Relaxed surfaces of Co2MnAl (Fm-3m)

Miller indices refer to the conventional cell with roughly a = 5.7 Å. A slab's termination, or an adsorbate's site, needn't be the most stable one. Unless it was free, the lattice is the bulk crystal's, which may come from another functional.

A (110) slab (5 Al, 10 Co and 5 Mn atoms, net moment 25.9 μB), relaxed in r2SCAN:
20
Lattice="4.003 0 0 0 5.6611 0 0 0 22.286" pbc="T T F"
Co 2.001 1.438 7.067
Co 2.001 4.223 7.067
Mn 0 0 7.181
Al 0 2.831 7.204
Al 2.001 0 9.12
Mn 2.001 2.831 9.115
Co 0 1.408 9.153
Co 0 4.253 9.153
Mn 0 0 11.143
Co 2.001 1.41 11.143
Al 0 2.831 11.143
Co 2.001 4.251 11.143
Co 0 1.408 13.133
Co 0 4.253 13.133
Al 2.001 0 13.166
Mn 2.001 2.831 13.17
Mn 0 0 15.105
Al 0 2.831 15.082
Co 2.001 1.438 15.219
Co 2.001 4.223 15.219

A (110) slab with C added as an adsorbate (10 Al, 1 C, 20 Co and 10 Mn atoms, net moment 50.7 μB), relaxed in r2SCAN with the first 24 atoms held:
41
Lattice="4.003 5.6611 0 -4.003 5.6611 0 0 0 22.286" pbc="T T F"
Co -2.001 4.223 5.817
Co 2.001 4.223 5.817
Co -2.001 7.099 5.817
Co 2.001 7.099 5.817
Mn 0 0 5.931
Mn 0 5.661 5.931
Al 0 2.831 5.954
Al 0 8.492 5.954
Co 0 1.408 7.903
Mn -2.001 2.831 7.865
Mn 2.001 2.831 7.865
Co 0 4.253 7.903
Al -2.001 5.661 7.87
Al 2.001 5.661 7.87
Co 0 7.069 7.903
Co 0 9.914 7.903
Mn 0 0 9.893
Al 0 2.831 9.893
Co -2.001 4.251 9.893
Co 2.001 4.251 9.893
Mn 0 5.661 9.893
Co -2.001 7.071 9.893
Co 2.001 7.071 9.893
Al 0 8.492 9.893
Co 0.018 1.407 11.92
Mn 2.001 2.877 11.869
Co -0.018 4.254 11.92
Al -2.001 5.661 11.853
Al 2.001 5.661 11.929
Co -0.018 7.069 11.92
Mn 2.001 8.445 11.869
Co 0.018 9.915 11.92
Al 0 2.831 13.878
Co -2.001 4.133 13.899
Mn -3.992 5.661 13.935
Mn -0.011 5.661 13.935
Co -2.001 7.189 13.899
Al 0 8.492 13.878
Co 2.001 4.219 13.962
Co 2.001 7.103 13.962
C -2.001 5.661 14.713

A (110) slab with CH3 added as an adsorbate (10 Al, 1 C, 20 Co, 3 H and 10 Mn atoms, net moment 51.1 μB), relaxed in r2SCAN with the first 24 atoms held:
44
Lattice="4.003 5.6611 0 -4.003 5.6611 0 0 0 22.286" pbc="T T F"
Co -2.001 4.223 5.817
Co 2.001 4.223 5.817
Co -2.001 7.099 5.817
Co 2.001 7.099 5.817
Mn 0 0 5.931
Mn 0 5.661 5.931
Al 0 2.831 5.954
Al 0 8.492 5.954
Co 0 1.408 7.903
Mn -2.001 2.831 7.865
Mn 2.001 2.831 7.865
Co 0 4.253 7.903
Al -2.001 5.661 7.87
Al 2.001 5.661 7.87
Co 0 7.069 7.903
Co 0 9.914 7.903
Mn 0 0 9.893
Al 0 2.831 9.893
Co -2.001 4.251 9.893
Co 2.001 4.251 9.893
Mn 0 5.661 9.893
Co -2.001 7.071 9.893
Co 2.001 7.071 9.893
Al 0 8.492 9.893
Co 0.003 1.412 11.877
Mn -1.995 2.839 11.919
Co 0.007 4.256 11.882
Al -1.998 5.661 11.905
Al 2.016 5.661 11.917
Co 0.007 7.066 11.882
Mn -1.995 8.483 11.919
Co 0.003 9.91 11.877
Al 0.003 2.843 13.824
Al 0.003 8.479 13.824
Co 2.025 4.193 13.948
Mn 0.064 5.661 13.863
Mn 3.992 5.661 13.87
Co 2.025 7.129 13.948
Co -2.027 4.24 13.993
Co -2.027 7.082 13.993
C -2.353 5.661 15.5
H -1.748 4.781 15.854
H -1.748 6.541 15.854
H -3.247 5.661 16.135

A (110) slab (10 Al, 20 Co and 10 Mn atoms, net moment 51.7 μB), relaxed in r2SCAN with the first 24 atoms held:
40
Lattice="4.003 5.6611 0 -4.003 5.6611 0 0 0 22.286" pbc="T T F"
Co -2.001 4.223 5.817
Co 2.001 4.223 5.817
Co -2.001 7.099 5.817
Co 2.001 7.099 5.817
Mn 0 0 5.931
Mn 0 5.661 5.931
Al 0 2.831 5.954
Al 0 8.492 5.954
Co 0 1.408 7.903
Mn -2.001 2.831 7.865
Mn 2.001 2.831 7.865
Co 0 4.253 7.903
Al -2.001 5.661 7.87
Al 2.001 5.661 7.87
Co 0 7.069 7.903
Co 0 9.914 7.903
Mn 0 0 9.893
Al 0 2.831 9.893
Co -2.001 4.251 9.893
Co 2.001 4.251 9.893
Mn 0 5.661 9.893
Co -2.001 7.071 9.893
Co 2.001 7.071 9.893
Al 0 8.492 9.893
Co 0.002 1.409 11.881
Mn -1.999 2.83 11.921
Co 0.002 4.252 11.881
Al -1.999 5.661 11.915
Al 2.004 5.661 11.915
Co 0.002 7.071 11.881
Mn -1.999 8.492 11.921
Co 0.002 9.913 11.881
Al 0.004 2.831 13.831
Al 0.004 8.491 13.831
Mn -3.999 5.661 13.851
Mn 0.005 5.661 13.85
Co -1.997 4.225 13.966
Co 2.006 4.222 13.966
Co -1.997 7.097 13.966
Co 2.006 7.1 13.966
